Relaxed surfaces of SiHf2N4 (Fd-3m)

Miller indices refer to the conventional cell with roughly a = 8.6 Å. A slab's termination, or an adsorbate's site, needn't be the most stable one. Unless it was free, the lattice is the bulk crystal's, which may come from another functional.

A (310) slab (32 Hf, 64 N and 16 Si atoms), relaxed in r2SCAN with the first 42 atoms held:
112
Lattice="8.6406 0 0 0 13.6619 0 0 0 25.2959" pbc="T T F"
Si 7.56 1.366 10.932
N 0.026 4.765 10.899
Hf 6.48 4.782 10.932
Si 5.4 8.197 10.932
N 4.294 11.596 10.899
Hf 6.48 11.613 10.932
N 4.294 4.798 10.965
N 0.026 11.629 10.965
Hf 4.32 0 11.615
N 6.506 0.033 11.599
Hf 0 6.831 11.615
N 2.186 6.798 11.632
N 6.454 6.864 11.599
N 2.134 13.629 11.632
Hf 2.16 2.049 12.298
N 8.615 2.033 12.265
N 4.346 2.066 12.331
Si 3.24 5.465 12.298
Hf 2.16 8.88 12.298
N 4.346 8.864 12.265
N 8.615 8.897 12.331
Si 1.08 12.296 12.298
Hf 0 4.099 12.981
N 2.186 4.132 12.965
N 6.454 4.066 12.998
Hf 4.32 10.93 12.981
N 6.506 10.897 12.998
N 2.134 10.963 12.965
N 4.294 6.131 13.631
N 0.026 12.962 13.631
Si 5.4 2.732 13.664
Hf 6.48 6.148 13.664
N 0.026 6.164 13.697
Si 7.56 9.563 13.664
N 4.294 12.995 13.697
Hf 6.48 12.979 13.664
Hf 0 1.366 14.347
N 6.454 1.399 14.331
Hf 4.32 8.197 14.347
N 6.506 8.23 14.331
N 2.186 1.333 14.364
N 2.134 8.164 14.364
N 6.503 1.32 7.55
N 6.458 8.151 7.55
N 1.299 0.104 7.553
N 3.022 6.934 7.553
Hf 8.555 1.48 7.715
Hf 4.406 8.311 7.715
Hf 6.535 3.428 8.237
Hf 6.426 10.259 8.237
N 0.106 3.382 8.328
N 4.535 3.548 8.298
N 4.214 10.213 8.328
N 8.426 10.379 8.298
Si 5.74 0.213 8.553
Si 7.221 7.044 8.553
Hf 4.108 5.466 8.772
N 6.511 5.517 8.792
Hf 0.212 12.297 8.772
N 6.449 12.348 8.792
N 2.127 5.236 9.281
N 2.193 12.067 9.281
Hf 2.232 0.479 9.378
Hf 2.088 7.31 9.378
N 4.375 0.663 9.49
N 8.586 7.494 9.49
Si 1.084 3.958 9.637
Si 3.237 10.789 9.637
N 8.545 0.706 9.664
N 4.416 7.537 9.664
N 2.139 2.608 10.238
N 6.516 2.711 10.242
Hf 4.254 2.802 10.165
N 2.182 9.439 10.238
N 6.445 9.542 10.242
Hf 0.066 9.633 10.165
Hf 2.323 3.483 14.889
Hf 1.997 10.314 14.889
Si 3.259 0.058 15.016
Si 1.061 6.889 15.016
N 4.356 3.435 15.063
N 8.604 10.266 15.063
N 8.536 3.339 15.209
N 4.425 10.17 15.209
N 2.057 5.564 15.698
N 2.263 12.395 15.698
N 6.437 5.514 15.908
N 6.524 12.345 15.908
Hf 4.284 5.65 15.998
Hf 0.036 12.481 15.998
Hf 6.218 0.831 16.316
Hf 6.743 7.662 16.316
N 4.145 0.691 16.415
N 0.175 7.522 16.415
N 8.478 0.892 16.529
Si 7.221 4.077 16.464
N 4.483 7.723 16.529
Si 5.74 10.907 16.464
Si 0.379 2.527 16.849
Si 3.942 9.358 16.849
N 6.201 2.767 16.982
N 2.03 2.877 17.019
N 6.76 9.598 16.982
N 2.29 9.708 17.019
Hf 4.165 2.784 17.116
Hf 0.155 9.615 17.116
Hf 1.724 4.91 17.571
Hf 2.597 11.741 17.571
N 8.437 3.961 17.697
N 4.524 10.792 17.697
N 3.753 4.756 17.755
N 0.567 11.587 17.755

A (100) slab (24 Hf, 48 N and 12 Si atoms), relaxed in r2SCAN:
84
Lattice="8.6406 0 0 0 8.6406 0 0 0 27.9608" pbc="T T F"
Hf 4.285 0.081 8.622
Hf 2.195 2.08 8.622
N 0.024 2.188 8.556
N 4.32 2.187 8.633
N 1.953 4.117 8.638
N 6.455 4.32 8.637
Hf 8.562 4.36 8.613
Hf 6.559 6.441 8.613
N 0.025 6.481 8.637
N 4.527 6.684 8.638
N 2.161 8.614 8.633
N 6.456 8.612 8.556
Si 7.56 1.08 9.102
Si 5.369 3.267 9.483
Si 1.112 7.533 9.483
N 8.515 0.124 10.49
N 6.606 2.036 10.49
Hf 2.203 4.376 10.558
Hf 4.277 6.425 10.558
N 4.368 4.271 10.689
N 2.113 6.53 10.689
N 4.257 0.034 10.776
N 2.223 2.126 10.776
N 8.604 4.398 10.788
N 6.517 6.403 10.788
Hf 0.158 2.34 11.002
Hf 6.322 8.46 11.002
Si 3.24 1.08 11.822
Si 7.56 5.4 11.835
N 2.146 0.041 12.843
N 4.334 2.119 12.843
Hf 4.278 4.308 12.816
Hf 2.203 6.493 12.816
Hf 0.046 0.014 12.943
Hf 6.434 2.146 12.943
N 2.155 4.296 12.939
N 6.528 4.312 12.892
N 4.325 6.505 12.939
N 8.593 6.488 12.892
N 0.046 2.185 13.015
N 6.434 8.615 13.015
Si 1.156 3.24 13.98
Si 5.324 7.56 13.98
N 0.046 4.295 14.946
N 6.434 6.506 14.946
N 2.155 2.185 15.022
Hf 6.434 4.334 15.018
Hf 0.046 6.466 15.018
N 4.325 8.616 15.022
Hf 4.278 2.172 15.145
N 6.528 2.168 15.069
N 4.334 4.361 15.118
N 2.146 6.439 15.118
Hf 2.203 8.628 15.145
N 8.593 8.633 15.069
Si 7.56 1.08 16.126
Si 3.24 5.4 16.139
Hf 0.158 4.14 16.959
Hf 6.322 6.661 16.959
N 6.517 0.078 17.173
N 8.604 2.082 17.173
N 2.223 4.355 17.185
N 4.257 6.446 17.185
N 4.368 2.209 17.271
N 2.113 8.591 17.271
Hf 4.277 0.055 17.402
Hf 2.203 2.105 17.402
N 6.606 4.445 17.471
N 8.515 6.356 17.471
Si 5.369 3.213 18.477
Si 1.112 7.588 18.477
Si 7.56 5.4 18.858
N 0.025 -0.001 19.324
Hf 6.559 0.04 19.348
Hf 8.562 2.12 19.348
N 6.455 2.161 19.324
N 1.953 2.363 19.323
N 4.32 4.294 19.328
Hf 2.195 4.401 19.338
Hf 4.285 6.4 19.338
N 2.161 6.507 19.328
N 4.527 8.437 19.323
N 0.024 4.292 19.404
N 6.456 6.509 19.404

A (311) slab (32 Hf, 64 N and 16 Si atoms), relaxed in r2SCAN:
112
Lattice="10.5825 0 0 3.5275 11.6994 0 0 0 25.4209" pbc="T T F"
Hf 6.218 6.1 7.74
N 5.359 1.858 8.093
N 6.951 4.349 8.129
N 7.777 10.126 8.109
N 2.652 7.158 8.224
N 7.783 7.169 8.157
N 1.235 1.275 8.297
N 3.946 10.038 8.313
N 2.144 4.079 8.41
Hf 3.132 2.298 8.7
Si 10.279 1.779 8.841
Hf 8.789 5.319 8.8
Hf 5.72 11.014 8.753
Hf 8.921 11.656 8.773
Si 11.743 7.587 8.881
Si 6.071 3.097 9.115
Hf 3.426 5.417 9.087
Hf 4.276 8.222 9.084
Si 7.705 8.707 9.133
N 9.804 3.435 9.188
N 9.025 0.721 9.272
N 10.598 6.355 9.298
N 11.534 9.213 9.299
N 5.406 6.345 9.533
N 4.529 3.671 9.686
N 3.658 0.52 9.813
N 6.114 9.104 9.76
Hf 13.234 10.569 9.753
Hf 11.518 4.272 10.04
N 7.071 2.727 10.612
N 8.783 8.511 10.613
N 7.953 5.584 10.652
N 4.439 11.531 10.812
N 9.569 11.487 10.762
N 1.794 2.552 10.897
N 2.595 5.647 10.891
N 3.471 8.468 10.887
Hf 7.876 0.857 11.121
Hf 10.641 9.598 11.137
Si 6.197 6.062 11.166
Si 4.359 0.283 11.38
Hf 9.797 6.596 11.416
Hf 3.523 3.562 11.497
Hf 8.775 3.724 11.465
Hf 5.125 9.784 11.517
Si 0.945 1.294 11.838
Si 2.622 7.195 11.823
N 9.784 1.892 11.939
N 12.348 10.672 11.932
N 10.641 4.767 12.045
N 11.492 7.716 11.967
N 6.177 7.559 12.138
N 4.444 1.832 12.226
N 5.329 4.828 12.154
N 7.022 10.674 12.216
Hf 7.916 8.779 12.502
Hf 6.194 2.92 12.919
N 7.088 1.025 13.205
N 9.666 9.868 13.195
N 7.933 4.14 13.283
N 8.781 6.871 13.267
N 3.469 6.933 13.376
N 1.762 1.027 13.489
N 2.618 3.984 13.454
N 4.326 9.807 13.482
Si 11.488 4.504 13.598
Si 13.165 10.405 13.582
Hf 8.985 1.916 13.904
Hf 10.587 8.137 13.924
Hf 4.313 5.103 14.005
Hf 5.335 7.975 13.956
Si 9.751 11.416 14.041
Hf 3.469 2.101 14.283
Si 7.913 5.637 14.255
Hf 6.234 10.842 14.3
N 10.639 3.231 14.534
N 11.515 6.052 14.53
N 12.316 9.148 14.524
N 9.671 0.169 14.609
N 4.541 0.212 14.659
N 5.327 3.188 14.808
N 6.157 6.115 14.769
N 7.039 8.972 14.809
Hf 2.592 7.427 15.381
N 10.452 11.179 15.608
Hf 0.876 1.131 15.668
N 7.996 2.596 15.661
N 9.581 8.029 15.735
N 8.704 5.355 15.888
N 2.576 2.486 16.122
N 3.512 5.345 16.123
N 5.085 10.978 16.149
N 4.306 8.264 16.233
Si 6.405 2.993 16.288
Hf 9.834 3.477 16.337
Hf 10.684 6.282 16.334
Si 8.039 8.603 16.306
Si 2.367 4.112 16.54
Hf 5.189 0.043 16.647
Hf 5.321 6.381 16.621
Si 3.831 9.921 16.58
Hf 8.39 0.685 16.668
Hf 10.978 9.401 16.721
N 11.966 7.62 17.011
N 10.164 1.661 17.108
N 12.875 10.425 17.124
N 11.458 4.541 17.196
N 6.333 1.573 17.312
N 6.327 4.531 17.264
N 7.159 7.35 17.292
N 8.751 9.842 17.328
Hf 7.892 5.599 17.681

A (111) slab (24 Hf, 48 N and 12 Si atoms), relaxed in r2SCAN:
84
Lattice="6.1098 0 0 0 10.5825 0 0 0 29.9659" pbc="T T F"
Hf 4.582 2.614 7.6
N 3.109 3.421 8.567
N 6.056 3.421 8.567
N 4.582 0.882 8.651
N 3.13 8.894 8.707
N 6.034 8.894 8.707
Si 4.582 9.683 8.703
N 1.527 5.782 8.943
N 4.582 6.058 8.997
N 1.527 0.932 9.105
Si 1.527 4.093 9.104
Hf 0.033 7.022 9.738
Hf 3.022 7.022 9.738
Hf 1.527 9.637 9.826
Hf 3.06 1.693 10.123
Hf 6.105 1.693 10.123
Hf 4.582 4.436 10.227
N 1.527 3.201 10.754
N 4.582 8.114 11.207
N 3.061 5.35 11.331
N 6.104 5.35 11.331
N 1.527 7.955 11.255
N 3.141 10.563 11.291
N 6.023 10.563 11.291
N 4.582 2.618 11.398
Si 1.527 4.612 11.871
Si 4.582 9.72 11.944
Hf 4.582 6.499 12.356
Hf 1.527 0.577 12.586
Si 1.527 7.923 13.04
Si 4.582 2.572 13.168
N 1.527 4.391 13.637
N 0.02 1.737 13.695
N 3.035 1.737 13.695
N 0.047 7.098 13.712
N 3.008 7.098 13.712
N 4.582 4.261 13.799
N 1.527 9.601 13.765
N 4.582 9.718 13.763
Hf 3.092 5.271 14.833
Hf 6.073 5.271 14.833
Hf 1.527 2.646 14.983
Hf 4.582 7.937 14.983
Hf 3.092 0.02 15.132
Hf 6.073 0.02 15.132
N 4.582 1.03 16.167
N 4.582 6.156 16.203
N 1.527 6.273 16.2
N 1.527 0.9 16.329
N 0.02 3.555 16.271
N 3.035 3.555 16.271
N 0.047 8.776 16.254
N 3.008 8.776 16.254
Si 4.582 2.719 16.798
Si 1.527 7.951 16.926
Hf 1.527 4.714 17.379
Hf 4.582 9.375 17.61
Si 4.582 6.154 18.022
Si 1.527 0.679 18.095
N 4.582 2.673 18.568
N 3.061 10.524 18.635
N 6.104 10.524 18.635
N 3.141 5.31 18.675
N 6.023 5.31 18.675
N 1.527 7.919 18.711
N 4.582 7.76 18.759
N 1.527 2.09 19.212
Hf 4.582 0.856 19.739
Hf 3.06 3.598 19.843
Hf 6.105 3.598 19.843
Hf 1.527 6.236 20.14
Hf 0.033 8.851 20.228
Hf 3.022 8.851 20.228
Si 1.527 1.198 20.862
N 1.527 4.36 20.861
N 4.582 9.816 20.969
N 1.527 10.092 21.022
N 4.582 4.41 21.315
Si 4.582 6.191 21.263
N 3.13 6.98 21.259
N 6.034 6.98 21.259
N 3.109 1.87 21.399
N 6.056 1.87 21.399
Hf 4.582 2.678 22.366

A (210) slab (24 Hf, 48 N and 12 Si atoms), relaxed in r2SCAN with the first 34 atoms held:
84
Lattice="8.6406 0 0 -4.3203 9.6604 0 0 0 26.6392" pbc="T T F"
N -0.026 1.92 11.341
Hf 2.16 1.932 11.376
N 4.346 1.944 11.411
N 2.186 6.727 11.387
N -2.186 6.797 11.364
Hf 0 6.762 11.376
Si 3.24 5.313 11.859
Hf 0 3.864 12.342
N 2.186 3.899 12.33
Hf 2.16 8.694 12.342
N 4.346 8.683 12.307
N 6.454 3.829 12.354
N -0.026 8.706 12.377
Si 5.4 2.415 12.825
N 2.186 0.931 13.32
Hf 0 0.966 13.308
N 6.454 1.001 13.296
Hf -2.16 5.796 13.308
N 0.026 5.808 13.343
N 4.294 5.785 13.273
Si -1.08 9.177 13.791
N 4.346 2.886 14.239
N -0.026 2.91 14.309
Hf 2.16 2.898 14.274
N 2.134 7.693 14.286
Hf 4.32 7.728 14.274
N -2.134 7.763 14.262
Si 1.08 6.279 14.757
Hf 6.48 0 15.24
Hf 4.32 4.83 15.24
N 2.134 4.865 15.228
N -0.026 9.649 15.205
N 0.026 0.012 15.275
N -2.134 4.795 15.252
N 3.006 7.533 7.382
N -2.229 8.681 7.499
Hf 4.362 8.904 7.632
Si -1.493 7.426 8.347
N -2.264 5.932 8.404
Hf 2.102 0.937 8.546
Hf 4.257 6.041 8.539
N -0.131 0.985 8.575
N 4.098 1.091 8.652
N 2.198 5.551 8.744
Hf 2.037 7.628 9.167
N -0.088 7.711 9.313
N 2.115 2.875 9.435
Si 1.384 4.383 9.516
N 4.384 7.817 9.541
Hf 4.46 2.831 9.574
N 6.501 2.823 9.571
Si 7.511 1.431 9.924
Hf -2.108 4.78 10.205
N 2.143 9.629 10.341
Hf 4.347 0.001 10.367
N 0.012 4.817 10.419
N 4.334 4.905 10.399
N -2.215 9.62 10.4
Si -3.24 8.211 10.954
Si -1.057 3.433 15.751
Hf -1.893 6.825 16.098
N 0.114 6.778 16.193
N 2.16 1.966 16.321
N 6.653 1.989 16.26
N 4.248 6.674 16.298
Hf 4.371 2 16.441
Si 1.175 0.478 16.664
N -2.083 8.772 16.948
Hf 1.89 4.013 17.123
N -0.168 3.945 17.18
N 4.16 4.063 17.281
N 2.262 8.72 17.271
Hf 0.07 8.812 17.435
Si 2.972 7.197 17.645
Si 4.767 5.61 17.854
Hf 7.019 0.98 18.015
N 1.873 5.899 18.01
N -2.249 5.98 18.028
N 4.906 1.008 18.118
N 0.383 0.397 18.225
Hf -0.149 5.867 18.279
Hf -2.697 8.125 18.781
N 4.157 6.915 18.86
N -0.633 7.774 19.055
